Relaxed structures from a DFT study of interstitial H next to interstitial H in HfSiO4 (I41/amd)

They can include metastable forms and reference structures, such as a clean host or a free molecule. Learned potentials proposed many of the starting structures, and made any amorphous part.

A periodic cell (H2Hf30O120Si30, charge +2), relaxed in HSE06:
182
Lattice="9.8859 3.2953 8.9375 3.2953 -9.8859 -8.9375 -3.2953 9.8859 -8.9375" pbc="T T T"
O 0.052 1.265 -15.937
Si 0.005 0.02 -14.895
O 1.202 -3.288 -14.487
O 1.214 0.004 -13.816
Hf 3.289 -0.02 -13.399
Si -0.12 3.32 -13.337
O 3.289 -2.088 -12.992
O 3.274 2.096 -13.009
O 0.023 2.089 -12.336
O -0.117 4.539 -12.295
Si 3.288 -3.302 -11.917
Si 3.325 3.303 -11.933
O 2.078 -0.001 -11.506
O 4.496 0.009 -11.504
O -2.137 6.611 -11.501
O 2.07 3.484 -10.902
O 2.077 -3.296 -10.838
O 4.498 -3.298 -10.837
O 4.507 3.265 -10.836
Si 3.302 -6.588 -10.442
Si 3.286 0.006 -10.426
Hf -0.032 3.285 -10.39
Hf 6.603 3.291 -10.425
O 6.576 -1.213 -10.011
O 0.021 1.212 -10.02
O 6.59 1.215 -10.012
O -0.046 5.382 -10.007
O 3.296 -7.795 -9.355
O 3.29 -5.38 -9.356
O 3.268 1.232 -9.366
O 3.297 -1.202 -9.344
O 3.401 5.371 -9.316
Hf 3.289 -3.279 -8.947
Si 0.019 -0.003 -8.943
Si 6.586 0.001 -8.939
Hf 3.322 3.288 -8.913
Si -0.009 6.596 -8.931
O 1.215 -3.295 -8.52
O 5.367 -3.3 -8.522
O 1.221 3.304 -8.543
O 5.39 3.286 -8.52
O 7.816 3.321 -8.52
O 1.226 -0.007 -7.862
O 5.375 0.008 -7.859
O 7.796 -0.003 -7.859
O -1.218 6.613 -7.858
O 1.218 6.582 -7.874
O 5.379 -6.592 -7.805
Hf 3.248 -6.582 -7.523
Si 6.587 -3.302 -7.465
Hf 3.298 0.005 -7.442
Si 0.016 3.295 -7.449
Si 6.603 3.301 -7.444
Hf 3.285 6.592 -7.413
O 3.279 -4.515 -7.021
O 3.32 -2.08 -7.018
O 3.305 2.085 -7.035
O 9.876 2.109 -7.04
O 3.299 4.504 -7.023
O 6.595 -4.522 -6.385
O 6.593 -2.099 -6.37
O 0.025 2.083 -6.377
O 6.605 2.086 -6.37
O 0.01 4.51 -6.379
O 6.587 4.514 -6.37
O 0.001 8.672 -6.367
Hf 6.729 -6.63 -5.977
Si 3.284 -3.289 -5.952
Hf 0.02 0.001 -5.96
Hf 6.586 0.014 -5.969
Hf -0.011 6.587 -5.955
Hf 6.562 6.589 -5.957
Si 3.306 3.292 -5.948
O 8.683 6.565 -5.571
O 2.095 -0.003 -5.54
O 4.516 0.007 -5.544
O 8.661 -0.02 -5.541
O 2.076 6.586 -5.542
O 4.497 6.594 -5.535
O 4.528 -6.284 -5.401
H 4.645 -5.306 -5.346
O 4.509 -3.428 -4.868
O 2.068 -3.262 -4.877
O 8.699 -3.293 -4.905
O 2.094 3.289 -4.875
O 4.517 3.288 -4.875
O 8.677 3.312 -4.884
O 2.068 9.898 -4.887
Hf 6.67 -3.289 -4.542
Si 3.307 0.006 -4.466
Si 9.88 -0.006 -4.471
Hf 0.02 3.292 -4.477
Hf 6.594 3.29 -4.465
Si 3.281 6.588 -4.457
O 6.677 -5.365 -4.076
O 0.014 1.212 -4.055
O 6.598 1.186 -4.065
O -0.007 5.374 -4.057
O 6.591 5.381 -4.058
O 6.602 7.804 -4.056
O 6.525 -1.266 -4.016
O 9.893 -5.373 -3.397
O 3.329 -1.227 -3.406
O 9.889 -1.219 -3.397
O 3.298 1.205 -3.378
O 9.877 1.207 -3.395
O 3.292 5.376 -3.384
O 3.278 7.804 -3.39
Hf 3.142 -3.255 -2.963
Hf 9.921 -3.292 -2.985
Si 0.006 -0.001 -2.982
Si 6.581 -0.014 -2.977
Hf 3.301 3.296 -2.971
Hf 9.885 3.273 -2.984
Si 6.578 6.59 -2.978
Hf 3.274 9.885 -2.979
O 7.795 -3.259 -2.598
O 11.972 -3.298 -2.569
O 1.219 3.298 -2.569
O 5.38 3.288 -2.562
O 7.807 3.298 -2.571
O 5.346 9.881 -2.571
O 5.364 -3.608 -2.444
H 5.244 -4.587 -2.341
O 1.219 -0.015 -1.903
O 5.373 0.008 -1.896
O 7.799 -0.014 -1.909
O 5.369 6.595 -1.904
O 7.795 6.576 -1.899
Hf 3.298 0.019 -1.478
Hf 9.881 -0.002 -1.491
Si 6.596 3.298 -1.493
Hf 3.286 6.592 -1.491
Si 6.536 9.888 -1.479
Si 6.706 -3.307 -1.428
O 9.856 -4.505 -1.083
O 3.297 -2.09 -1.094
O 9.876 -2.086 -1.083
O 3.276 2.087 -1.057
O 9.89 2.081 -1.082
O 3.281 4.509 -1.056
O 6.564 -2.072 -0.437
O 6.608 2.086 -0.415
O 6.596 4.508 -0.416
O 6.577 8.674 -0.414
O 6.563 11.102 -0.41
Si 9.864 -3.294 -0.005
Hf 0.006 -0.004 -0.005
Hf 6.591 0.018 -0.001
Si 3.278 3.298 0.019
Hf 6.584 6.59 -0.002
O 2.082 -0.007 0.415
O 4.505 0.002 0.416
O 8.672 -0.006 0.408
O 4.507 6.589 0.41
O 8.682 6.58 0.415
O 8.662 -3.274 1.084
O 11.084 -3.3 1.062
O 4.519 3.284 1.076
O 8.692 3.301 1.068
Si 3.293 -0.009 1.491
Si 9.882 -0.002 1.486
Hf 6.634 3.297 1.47
Hf 6.584 9.893 1.495
O 6.577 -1.211 1.896
O 6.589 1.217 1.898
O 6.602 5.375 1.896
O 6.609 7.805 1.893
O 9.886 -1.214 2.567
O 3.286 1.212 2.566
O 9.873 1.21 2.563
Si 6.573 0.002 2.972
Si 6.626 6.592 2.962
O 5.425 3.286 3.385
O 7.832 3.302 3.387
O 7.785 -0.006 4.048
O 7.822 6.587 4.051
Hf 9.838 0.006 4.451
Si 6.636 3.296 4.474
O 9.885 2.08 4.881
O 6.607 2.085 5.544
O 8.68 3.303 7.035

A periodic cell (H2Hf30O120Si30), relaxed in HSE06:
182
Lattice="9.8859 3.2953 8.9375 3.2953 -9.8859 -8.9375 -3.2953 9.8859 -8.9375" pbc="T T T"
O -0.005 1.213 -15.965
O 1.211 -3.288 -14.481
O 1.206 -0.022 -13.817
Hf 3.289 0.011 -13.405
Si 0.003 3.298 -13.401
O 3.295 -2.076 -13.012
O 3.302 2.086 -12.973
O 0.003 2.08 -12.33
O 0.008 4.51 -12.325
Si 3.292 -3.285 -11.925
Si 3.292 3.3 -11.908
O 2.083 -0.004 -11.503
O 4.508 -0.005 -11.503
O -2.088 6.586 -11.513
O 2.08 -3.288 -10.848
O 4.505 -3.284 -10.848
O 2.081 3.293 -10.833
O 4.508 3.302 -10.837
Si 3.301 -6.586 -10.427
Si 3.295 -0.006 -10.427
Hf -0.001 3.289 -10.427
Hf 6.586 3.295 -10.427
O 6.589 -1.207 -10.015
O 0.001 1.209 -10.012
O 6.587 1.215 -10.013
O -0.018 5.372 -10.025
O 3.3 -7.8 -9.353
O 3.302 -5.373 -9.353
O 3.296 1.206 -9.351
O 3.293 -1.216 -9.348
O 3.306 5.35 -9.35
Hf 3.294 -3.296 -8.938
Si 0.001 -0.004 -8.936
Si 6.587 0.003 -8.937
Hf 3.293 3.279 -8.933
Hf 9.869 3.296 -8.938
Si -0.026 6.567 -8.936
O 1.212 -3.297 -8.524
O 5.378 -3.285 -8.526
O 1.213 3.293 -8.52
O 5.375 3.289 -8.517
O 7.797 3.294 -8.521
O 5.379 -6.578 -7.861
O 1.214 -0.004 -7.86
O 5.375 0 -7.86
O 7.799 0.001 -7.861
O 1.209 6.511 -7.874
O 5.423 6.533 -7.826
O -1.221 6.578 -7.847
Hf 3.342 6.558 -7.456
Hf 3.303 -6.589 -7.444
Si 6.59 -3.285 -7.45
Hf 3.294 -0.008 -7.443
Si -0.001 3.297 -7.446
Si 6.588 3.29 -7.441
O 3.306 -4.507 -7.027
O 3.301 -2.086 -7.026
O 3.294 2.072 -7.029
O 9.874 2.082 -7.036
O 3.306 4.496 -7.03
O 6.586 -4.496 -6.371
O 6.586 -2.076 -6.37
O 0.001 2.083 -6.372
O 6.589 2.076 -6.367
O -0.006 4.507 -6.365
O 6.602 4.497 -6.36
O 0.045 8.705 -6.431
Hf 6.587 -0.001 -5.953
Si 3.299 3.284 -5.954
Si 9.88 3.291 -5.957
Hf 0.004 6.599 -5.97
Hf 6.605 6.583 -5.955
Hf 6.586 -6.571 -5.947
Si 3.304 -3.297 -5.948
O 2.086 6.592 -5.559
O 4.508 6.596 -5.551
O 4.508 -6.583 -5.541
O 2.081 -0.003 -5.538
O 4.506 -0.008 -5.538
O 8.67 0 -5.543
O 8.677 6.591 -5.539
O 2.088 -3.297 -4.876
O 4.512 -3.292 -4.86
O 8.677 -3.292 -4.905
O 2.084 3.293 -4.884
O 4.509 3.291 -4.879
O 8.67 3.29 -4.878
O 2.076 9.898 -4.891
Hf 6.601 -3.294 -4.469
Si 3.293 -0.004 -4.461
Si 9.884 -0.001 -4.468
Hf 0.002 3.302 -4.471
Hf 6.59 3.291 -4.462
Si 3.291 6.597 -4.477
O 6.57 -5.377 -4.052
O -0.007 1.215 -4.058
O 0 5.387 -4.063
O 6.586 5.375 -4.052
O 6.591 7.8 -4.057
O 6.602 -1.218 -4.045
O 6.563 1.206 -4.044
O 9.894 -5.383 -3.398
O 3.292 -1.208 -3.378
O 9.879 -1.216 -3.393
O 3.296 1.214 -3.388
O 9.881 1.208 -3.389
O 3.295 5.386 -3.4
O 3.289 7.808 -3.4
Hf 3.3 -3.288 -2.964
Hf 9.904 -3.302 -2.992
Si 6.582 -0.007 -2.969
Hf 3.291 3.311 -2.982
Hf 9.885 3.289 -2.978
Si 6.589 6.59 -2.979
Hf 3.293 9.887 -2.983
O 7.834 -3.385 -2.624
O 11.975 -3.295 -2.567
O 1.21 3.313 -2.575
O 5.376 3.291 -2.558
O 7.802 3.293 -2.566
O 5.375 9.888 -2.57
O 5.407 -3.245 -2.503
O 1.2 0.012 -1.908
O 5.371 -0.042 -1.878
O 7.797 0.025 -1.902
O 5.376 6.596 -1.904
O 7.802 6.586 -1.904
Si 6.683 -3.329 -1.493
Hf 3.26 0.049 -1.481
Hf 9.881 -0.005 -1.488
Si 6.593 3.29 -1.487
Hf 3.293 6.602 -1.494
Si 6.589 9.887 -1.494
O 9.896 -4.513 -1.076
O 3.211 -2.084 -1.063
O 9.896 -2.09 -1.075
O 3.241 2.13 -1.111
O 9.89 2.081 -1.076
O 3.3 4.533 -1.074
O 6.958 -2.145 -0.432
H 5.114 -1.64 -0.352
O 6.606 2.077 -0.412
O 6.591 4.505 -0.415
O 6.591 8.675 -0.418
O 6.586 11.1 -0.417
Si 9.904 -3.302 0.002
Hf 6.582 -0.009 0.002
Si 3.293 3.316 -0.003
Hf 6.591 6.59 -0.003
H 4.948 -1.477 0.342
O 2.052 0.012 0.414
O 8.67 0.014 0.415
O 4.444 0.366 0.435
O 4.509 6.602 0.416
O 8.675 6.593 0.412
O 11.121 -3.292 1.074
O 4.505 3.308 1.074
O 8.675 3.295 1.077
Si 9.884 0.001 1.489
Si 3.26 0.093 1.495
Hf 6.59 3.29 1.485
Hf 6.583 9.887 1.49
O 6.546 -1.218 1.879
O 6.616 1.207 1.904
O 6.599 5.376 1.896
O 6.599 7.804 1.896
O 9.885 -1.216 2.56
O 3.202 1.245 2.624
O 9.89 1.21 2.569
Si 6.583 -0.008 2.972
Hf 9.884 3.296 2.979
Si 6.598 6.59 2.968
O 5.375 3.292 3.392
O 7.801 3.292 3.389
O 7.798 -0.027 4.045
O 7.806 6.589 4.051
Hf 9.887 -0.003 4.466
Si 6.591 3.291 4.465
O 9.877 2.083 4.882
O 6.59 2.079 5.541
Si 9.874 3.298 5.954
O 8.665 3.295 7.034

A periodic cell (H2Hf30O120Si30, charge -2), relaxed in HSE06:
182
Lattice="9.8859 3.2953 8.9375 3.2953 -9.8859 -8.9375 -3.2953 9.8859 -8.9375" pbc="T T T"
O -0.033 1.197 -15.966
O 1.204 -3.294 -14.49
O 1.212 -0.001 -13.828
Hf 3.306 0.003 -13.415
Si -0.011 3.305 -13.39
O 3.266 -2.082 -13.022
O 3.286 2.078 -12.97
O 0.01 2.079 -12.329
O -0.028 4.5 -12.298
Si 3.273 -3.3 -11.955
Hf -0.003 0.008 -11.916
Si 3.279 3.275 -11.876
O 2.081 0.015 -11.517
O 4.512 -0.003 -11.506
O -2.068 6.59 -11.515
O 2.076 -3.298 -10.862
O 4.498 -3.309 -10.925
O 2.069 3.267 -10.802
O 4.503 3.27 -10.814
Si 3.302 -6.6 -10.436
Si 3.291 0.009 -10.439
Hf -0.034 3.308 -10.41
Hf 6.588 3.295 -10.417
O -0.007 1.216 -10.01
O 6.59 1.236 -9.998
O -0.01 5.391 -10
O 3.252 -7.815 -9.367
O 3.361 -5.385 -9.368
O 3.239 -1.204 -9.375
O 3.299 1.209 -9.35
O 3.307 5.373 -9.333
Hf 3.318 -3.281 -8.975
Hf 3.294 -9.882 -8.934
Si 6.6 -0.003 -8.95
Hf 3.284 3.285 -8.919
Si -0.005 6.618 -8.946
O 5.359 -2.974 -8.741
O 1.197 -3.265 -8.567
O 1.192 3.295 -8.515
O 5.374 3.294 -8.512
O 7.8 3.285 -8.523
H 6.175 -4.92 -8.125
O 1.204 0.006 -7.861
O 5.376 -0.026 -7.887
O 7.807 -0.01 -7.869
O -1.216 6.601 -7.863
O 1.21 6.6 -7.87
O 5.326 -6.815 -7.817
Hf 3.296 -0.033 -7.454
Si -0.033 3.293 -7.455
Hf 3.289 -6.598 -7.443
Si 6.362 -3.523 -7.448
Si 6.59 3.266 -7.439
Hf 3.293 6.592 -7.447
O 3.071 -4.559 -7.075
O 3.286 -2.089 -7.053
O 3.293 2.073 -7.039
O 9.882 2.072 -7.034
O 3.288 4.503 -7.027
H 4.964 -3.709 -6.769
O 6.589 -2.148 -6.376
O 6.593 2.048 -6.375
O -0.011 2.08 -6.376
O -0.011 4.51 -6.386
O 6.59 4.486 -6.369
O 0.003 8.674 -6.388
O 6.91 -4.526 -6.153
Si 3.462 -3.354 -6.018
Hf 6.588 -0.114 -5.98
Hf 0.003 -0.001 -5.962
Si 3.293 3.283 -5.958
Si 9.878 3.284 -5.956
Hf -0.008 6.593 -5.979
Hf 6.594 6.577 -5.962
Hf 6.604 -6.566 -5.917
O 2.076 6.605 -5.561
O 4.506 6.605 -5.565
O 4.5 -6.523 -5.522
O 2.084 0.017 -5.542
O 4.505 -0.015 -5.547
O 8.67 -0.013 -5.544
O 8.662 6.548 -5.525
O 2.165 -3.303 -4.919
O 2.073 3.284 -4.898
O 4.511 3.279 -4.894
O 8.672 3.282 -4.874
O 2.106 9.891 -4.88
O 4.517 -3.296 -4.751
O 8.735 -3.218 -4.813
Hf 6.632 -3.308 -4.468
Si 3.297 0.005 -4.463
Si 9.882 0.002 -4.47
Hf 0.004 3.292 -4.479
Hf 6.583 3.268 -4.475
Si 3.293 6.599 -4.487
O -0.009 1.208 -4.056
O -0.029 5.375 -4.091
O 6.57 5.371 -4.06
O 6.602 7.798 -4.067
O 6.572 -5.386 -3.97
O 6.599 -1.216 -4.043
O 6.592 1.206 -4.05
O 3.298 5.374 -3.451
O 9.886 -5.375 -3.392
O 3.286 -1.186 -3.372
O 9.905 -1.197 -3.379
O 3.304 1.224 -3.386
O 9.881 1.221 -3.4
O 3.299 7.819 -3.425
Hf 3.314 -3.273 -2.99
Hf 9.896 -3.285 -2.975
Si 0.005 -0.004 -2.979
Si 6.59 0.001 -2.976
Hf 3.297 3.31 -2.963
Si 6.587 6.586 -2.984
Hf 3.328 9.893 -2.989
O 11.968 -3.28 -2.566
O 1.2 3.271 -2.592
O 5.39 3.282 -2.579
O 7.806 3.305 -2.556
O 5.406 9.907 -2.59
O 5.378 -3.286 -2.507
O 7.822 -3.293 -2.533
O 1.211 0.019 -1.896
O 5.381 0.008 -1.893
O 7.803 -0.002 -1.897
O 5.371 6.608 -1.915
O 7.79 6.573 -1.907
Si 6.601 -3.297 -1.471
Hf 9.887 0.007 -1.486
Hf 3.296 0.076 -1.468
Si 6.585 3.297 -1.488
Hf 3.28 6.633 -1.49
Si 6.602 9.888 -1.502
O 3.289 4.517 -1.205
O 9.885 -4.512 -1.075
O 9.893 -2.082 -1.064
O 3.285 -2.043 -1.061
O 9.878 2.092 -1.082
O 3.375 8.736 -1.149
O 3.282 2.163 -1.04
O 6.608 -2.082 -0.394
O 6.596 2.084 -0.413
O 6.56 4.507 -0.408
O 6.59 8.678 -0.422
O 6.601 11.101 -0.422
Si 9.882 -3.304 0.001
Hf 6.593 0.005 0.006
Si 9.875 3.3 0.002
Hf 6.474 6.591 0.017
Si 3.234 3.46 0.061
O 2.079 0.024 0.43
O 4.51 0.028 0.42
O 8.671 0.001 0.423
O 4.442 6.591 0.418
O 8.638 6.585 0.416
O 8.67 -3.302 1.074
O 11.088 -3.33 1.076
O 4.499 3.285 1.097
O 8.662 3.294 1.076
Si 3.299 0.024 1.498
Si 9.906 0 1.479
Hf 6.557 3.299 1.495
Hf 6.584 9.879 1.483
O 6.591 -1.207 1.906
O 6.605 1.214 1.901
O 6.567 5.376 1.928
O 6.583 7.805 1.905
O 9.906 -1.219 2.549
O 3.327 1.199 2.609
O 9.91 1.211 2.558
Si 6.616 0.005 2.982
Si 6.589 6.6 2.989
O 5.392 3.241 3.416
O 7.813 3.296 3.4
O 7.839 0.01 4.042
O 7.826 6.585 4.041
Hf 9.971 -0.005 4.442
Si 6.606 3.292 4.479
O 9.914 2.082 4.878
O 6.611 2.088 5.561
O 8.674 3.283 7.03

A periodic cell (H2Hf30O120Si30, charge +2), relaxed in DD-r2SCAN (26.9% exact exchange):
182
Lattice="9.8282 3.2761 8.9057 3.2761 -9.8282 -8.9057 -3.2761 9.8282 -8.9057" pbc="T T T"
O 0.053 1.259 -15.874
Si 0.004 0.018 -14.841
O 1.196 -3.269 -14.43
O 1.208 0 -13.769
Hf 3.269 -0.021 -13.35
Si -0.117 3.299 -13.29
O 3.253 2.081 -12.959
O 3.269 -2.075 -12.94
O 0.024 2.074 -12.296
O -0.109 4.514 -12.256
Si 3.268 -3.284 -11.873
Si 3.303 3.281 -11.889
O 2.063 -0.002 -11.459
O 4.47 0.01 -11.458
O -2.123 6.571 -11.455
O 2.056 3.455 -10.863
O 2.063 -3.277 -10.802
O 4.472 -3.279 -10.801
O 4.482 3.245 -10.801
Si 3.282 -6.55 -10.403
Si 3.266 0.005 -10.388
Hf -0.031 3.264 -10.352
Hf 6.563 3.272 -10.387
O 6.536 -1.208 -9.97
O 0.02 1.206 -9.979
O 6.551 1.209 -9.971
O -0.044 5.349 -9.968
O 3.277 -7.752 -9.324
O 3.27 -5.347 -9.324
O 3.277 -1.197 -9.314
O 3.248 1.225 -9.336
O 3.376 5.338 -9.289
Hf 3.269 -3.26 -8.914
Si 0.017 -0.004 -8.91
Si 6.546 0.001 -8.906
Hf 3.3 3.268 -8.881
Si -0.009 6.557 -8.899
O 1.209 -3.277 -8.484
O 5.333 -3.281 -8.486
O 1.214 3.285 -8.507
O 5.356 3.267 -8.485
O 7.771 3.303 -8.484
O 5.345 -6.552 -7.781
O 1.219 -0.008 -7.837
O 5.341 0.008 -7.834
O 7.752 -0.004 -7.833
O 1.211 6.543 -7.85
O -1.214 6.574 -7.834
Hf 3.229 -6.544 -7.493
Si 6.547 -3.283 -7.436
Hf 3.278 0.005 -7.415
Si 0.014 3.275 -7.422
Si 6.563 3.282 -7.417
Hf 3.264 6.553 -7.386
O 3.263 -4.491 -6.988
O 3.299 -2.066 -6.989
O 3.284 2.071 -7.005
O 9.817 2.094 -7.01
O 3.279 4.48 -6.994
O 6.551 -4.498 -6.363
O 0.024 2.068 -6.357
O 6.566 2.072 -6.351
O 0.008 4.484 -6.359
O 6.547 4.489 -6.351
O 6.552 -2.085 -6.349
O 0.001 8.618 -6.347
Hf 6.686 -6.592 -5.955
Si 3.264 -3.268 -5.929
Hf 0.019 0 -5.938
Hf 6.546 0.014 -5.946
Si 3.285 3.273 -5.927
Hf -0.012 6.548 -5.933
Hf 6.523 6.551 -5.934
O 2.08 -0.003 -5.515
O 4.49 0.008 -5.519
O 8.608 -0.021 -5.515
O 2.061 6.547 -5.518
O 8.631 6.527 -5.547
O 4.471 6.556 -5.51
O 4.503 -6.255 -5.383
H 4.623 -5.284 -5.336
O 4.483 -3.402 -4.851
O 8.645 -3.274 -4.89
O 2.054 -3.243 -4.861
O 2.079 3.271 -4.861
O 4.491 3.269 -4.861
O 8.623 3.293 -4.869
O 2.053 9.841 -4.873
Hf 6.627 -3.269 -4.523
Si 9.821 -0.006 -4.453
Hf 0.018 3.273 -4.46
Si 3.287 0.008 -4.45
Hf 6.555 3.271 -4.449
Si 3.261 6.55 -4.441
O 6.629 -5.332 -4.054
O 6.484 -1.258 -3.995
O 0.013 1.207 -4.036
O 6.559 1.182 -4.046
O -0.008 5.34 -4.038
O 6.552 5.348 -4.038
O 6.564 7.76 -4.036
O 9.833 -5.341 -3.387
O 3.31 -1.22 -3.396
O 9.831 -1.214 -3.388
O 3.277 1.201 -3.369
O 9.818 1.201 -3.386
O 3.272 5.343 -3.375
O 3.257 7.76 -3.381
Hf 9.861 -3.273 -2.973
Hf 3.126 -3.235 -2.953
Si 0.005 -0.001 -2.97
Si 6.541 -0.012 -2.964
Hf 3.281 3.278 -2.959
Hf 9.827 3.253 -2.972
Si 6.539 6.552 -2.966
Hf 3.254 9.827 -2.968
O 11.9 -3.28 -2.554
O 7.749 -3.24 -2.585
O 1.212 3.279 -2.555
O 7.762 3.279 -2.556
O 5.313 9.822 -2.557
O 5.346 3.269 -2.548
O 5.329 -3.58 -2.435
H 5.205 -4.552 -2.339
O 1.212 -0.016 -1.9
O 5.339 0.012 -1.891
O 7.754 -0.014 -1.905
O 7.751 6.538 -1.897
O 5.336 6.557 -1.899
Hf 3.277 0.019 -1.471
Hf 9.822 -0.002 -1.485
Si 6.557 3.279 -1.487
Hf 3.266 6.553 -1.485
Si 6.498 9.83 -1.473
Si 6.664 -3.286 -1.424
O 9.795 -4.48 -1.074
O 3.279 -2.076 -1.086
O 9.817 -2.072 -1.074
O 9.831 2.066 -1.072
O 3.255 2.073 -1.048
O 3.262 4.485 -1.048
O 6.523 -2.057 -0.439
O 6.568 2.073 -0.416
O 6.556 4.484 -0.417
O 6.538 8.622 -0.416
O 6.524 11.039 -0.412
Si 9.805 -3.275 -0.004
Hf 0.005 -0.005 -0.004
Hf 6.551 0.018 0.001
Si 3.259 3.279 0.02
Hf 6.545 6.552 0
O 2.067 -0.009 0.418
O 4.479 0.002 0.42
O 8.618 -0.007 0.412
O 8.628 6.541 0.418
O 4.481 6.55 0.416
O 8.608 -3.254 1.077
O 11.019 -3.282 1.056
O 4.493 3.265 1.071
O 8.638 3.282 1.061
Si 3.272 -0.01 1.487
Si 9.824 -0.002 1.482
Hf 6.594 3.278 1.467
Hf 6.544 9.835 1.49
O 6.538 -1.205 1.894
O 6.55 1.212 1.897
O 6.562 5.342 1.894
O 6.57 7.761 1.892
O 9.828 -1.209 2.555
O 3.264 1.205 2.554
O 9.815 1.205 2.551
Si 6.534 0.002 2.962
Si 6.586 6.553 2.953
O 5.39 3.267 3.379
O 7.786 3.283 3.38
O 7.74 -0.007 4.031
O 7.777 6.548 4.034
Hf 9.781 0.005 4.437
Si 6.596 3.277 4.459
O 9.826 2.066 4.869
O 6.567 2.071 5.521
O 8.627 3.284 7.007

A periodic cell (H2Hf30O120Si30), relaxed in DD-r2SCAN (26.9% exact exchange):
182
Lattice="9.8282 3.2761 8.9057 3.2761 -9.8282 -8.9057 -3.2761 9.8282 -8.9057" pbc="T T T"
O -0.004 1.207 -15.904
O 1.205 -3.269 -14.424
O 1.201 -0.024 -13.772
Hf 3.27 0.01 -13.357
Si 0.003 3.278 -13.353
O 3.275 -2.062 -12.962
O 3.282 2.072 -12.922
O 0.003 2.066 -12.29
O 0.007 4.484 -12.286
Si 3.272 -3.266 -11.883
Si 3.272 3.281 -11.865
O 2.069 -0.004 -11.458
O 4.482 -0.006 -11.458
O -2.075 6.547 -11.468
O 2.066 -3.269 -10.813
O 4.479 -3.265 -10.813
O 2.066 3.274 -10.797
O 4.482 3.283 -10.802
Si 3.281 -6.548 -10.39
Si 3.275 -0.006 -10.39
Hf -0.002 3.268 -10.39
Hf 6.547 3.275 -10.389
O 6.55 -1.202 -9.976
O 0 1.203 -9.972
O 6.547 1.209 -9.973
O -0.021 5.337 -9.986
O 3.28 -7.757 -9.324
O 3.282 -5.341 -9.323
O 3.273 -1.211 -9.319
O 3.276 1.201 -9.322
O 3.286 5.32 -9.32
Hf 3.274 -3.277 -8.906
Si 0.001 -0.004 -8.904
Si 6.547 0.003 -8.905
Hf 3.273 3.261 -8.901
Hf 9.812 3.276 -8.906
Si -0.03 6.525 -8.904
O 1.206 -3.279 -8.49
O 5.344 -3.267 -8.492
O 1.206 3.274 -8.485
O 5.342 3.27 -8.482
O 7.752 3.274 -8.486
O 1.201 6.465 -7.851
O 5.346 -6.541 -7.837
O 1.208 -0.004 -7.835
O 5.341 0 -7.835
O 7.754 0 -7.837
O -1.218 6.537 -7.822
O 5.389 6.494 -7.801
Hf 3.283 -6.551 -7.417
Si 6.55 -3.266 -7.423
Hf 3.274 -0.009 -7.416
Si -0.002 3.277 -7.419
Si 6.549 3.271 -7.415
Hf 3.321 6.52 -7.43
O 3.286 -4.483 -6.998
O 3.281 -2.073 -6.997
O 3.275 2.058 -7
O 9.816 2.068 -7.007
O 3.287 4.471 -7.001
O 6.546 -4.471 -6.353
O 6.547 -2.063 -6.351
O 0.001 2.068 -6.354
O 0.049 8.65 -6.416
O 6.55 2.062 -6.348
O -0.008 4.481 -6.345
O 6.563 4.472 -6.341
Hf 6.547 -6.533 -5.926
Si 3.284 -3.278 -5.926
Hf 6.547 -0.001 -5.932
Si 3.279 3.264 -5.933
Si 9.822 3.271 -5.935
Hf 6.565 6.544 -5.933
Hf 0.003 6.56 -5.95
O 4.482 -6.545 -5.517
O 2.066 -0.003 -5.513
O 4.48 -0.009 -5.514
O 8.617 0 -5.519
O 2.071 6.553 -5.535
O 4.482 6.558 -5.527
O 8.624 6.552 -5.515
O 2.073 -3.278 -4.863
O 8.624 -3.274 -4.891
O 2.069 3.273 -4.87
O 4.484 3.271 -4.866
O 8.618 3.27 -4.865
O 2.061 9.841 -4.877
O 4.487 -3.273 -4.846
Hf 6.561 -3.275 -4.453
Si 9.826 -0.002 -4.452
Hf 0.002 3.282 -4.455
Si 3.271 6.558 -4.461
Si 3.273 -0.004 -4.445
Hf 6.551 3.271 -4.446
O 6.529 -5.343 -4.033
O 6.563 -1.213 -4.026
O -0.008 1.209 -4.039
O 6.523 1.201 -4.025
O 6.546 5.341 -4.033
O -0.001 5.354 -4.044
O 6.552 7.756 -4.038
O 9.835 -5.351 -3.389
O 3.272 -1.203 -3.369
O 9.821 -1.212 -3.385
O 3.278 1.208 -3.379
O 9.822 1.202 -3.381
O 3.275 5.352 -3.392
O 3.268 7.764 -3.391
Hf 3.28 -3.27 -2.953
Hf 9.846 -3.283 -2.981
Si 6.543 -0.007 -2.958
Hf 3.272 3.291 -2.971
Hf 9.827 3.269 -2.967
Si 6.549 6.551 -2.968
Hf 3.273 9.829 -2.972
O 7.788 -3.366 -2.611
O 11.903 -3.276 -2.553
O 1.204 3.293 -2.562
O 7.758 3.274 -2.553
O 5.34 9.829 -2.556
O 5.371 -3.223 -2.487
O 5.342 3.271 -2.544
O 1.194 0.011 -1.905
O 5.338 -0.045 -1.873
O 7.753 0.028 -1.9
O 7.757 6.547 -1.902
O 5.342 6.557 -1.901
Si 6.644 -3.307 -1.487
Hf 3.241 0.046 -1.475
Hf 9.822 -0.005 -1.482
Si 6.554 3.271 -1.482
Hf 3.272 6.563 -1.488
Si 6.55 9.829 -1.489
O 9.837 -4.488 -1.068
O 3.186 -2.072 -1.053
O 9.836 -2.076 -1.066
O 3.22 2.115 -1.103
O 9.832 2.066 -1.068
O 3.281 4.508 -1.066
O 6.918 -2.127 -0.436
O 6.568 2.063 -0.415
O 6.552 4.48 -0.417
O 6.551 8.622 -0.42
O 6.548 11.036 -0.42
H 5.072 -1.631 -0.345
Si 9.845 -3.283 0.003
Hf 6.544 -0.009 0.002
Si 3.273 3.295 -0.003
Hf 6.551 6.551 -0.003
H 4.919 -1.479 0.343
O 2.041 0.012 0.416
O 8.617 0.014 0.418
O 4.424 0.366 0.438
O 4.484 6.563 0.419
O 8.622 6.554 0.415
O 11.057 -3.273 1.066
O 4.479 3.287 1.066
O 8.622 3.276 1.069
Si 9.826 0.001 1.484
Si 3.243 0.093 1.489
Hf 6.551 3.27 1.481
Hf 6.543 9.828 1.485
O 6.505 -1.213 1.876
O 6.58 1.202 1.902
O 6.559 5.342 1.893
O 6.56 7.76 1.894
O 9.827 -1.212 2.547
O 3.183 1.238 2.612
O 9.832 1.204 2.556
Si 6.545 -0.008 2.962
Hf 9.825 3.276 2.968
Si 6.558 6.551 2.958
O 5.341 3.273 3.384
O 7.757 3.273 3.381
O 7.754 -0.029 4.027
O 7.761 6.55 4.033
Hf 9.829 -0.004 4.45
Si 6.552 3.271 4.45
O 9.818 2.068 4.869
O 6.551 2.064 5.518
Si 9.816 3.278 5.933
O 8.613 3.275 7.005
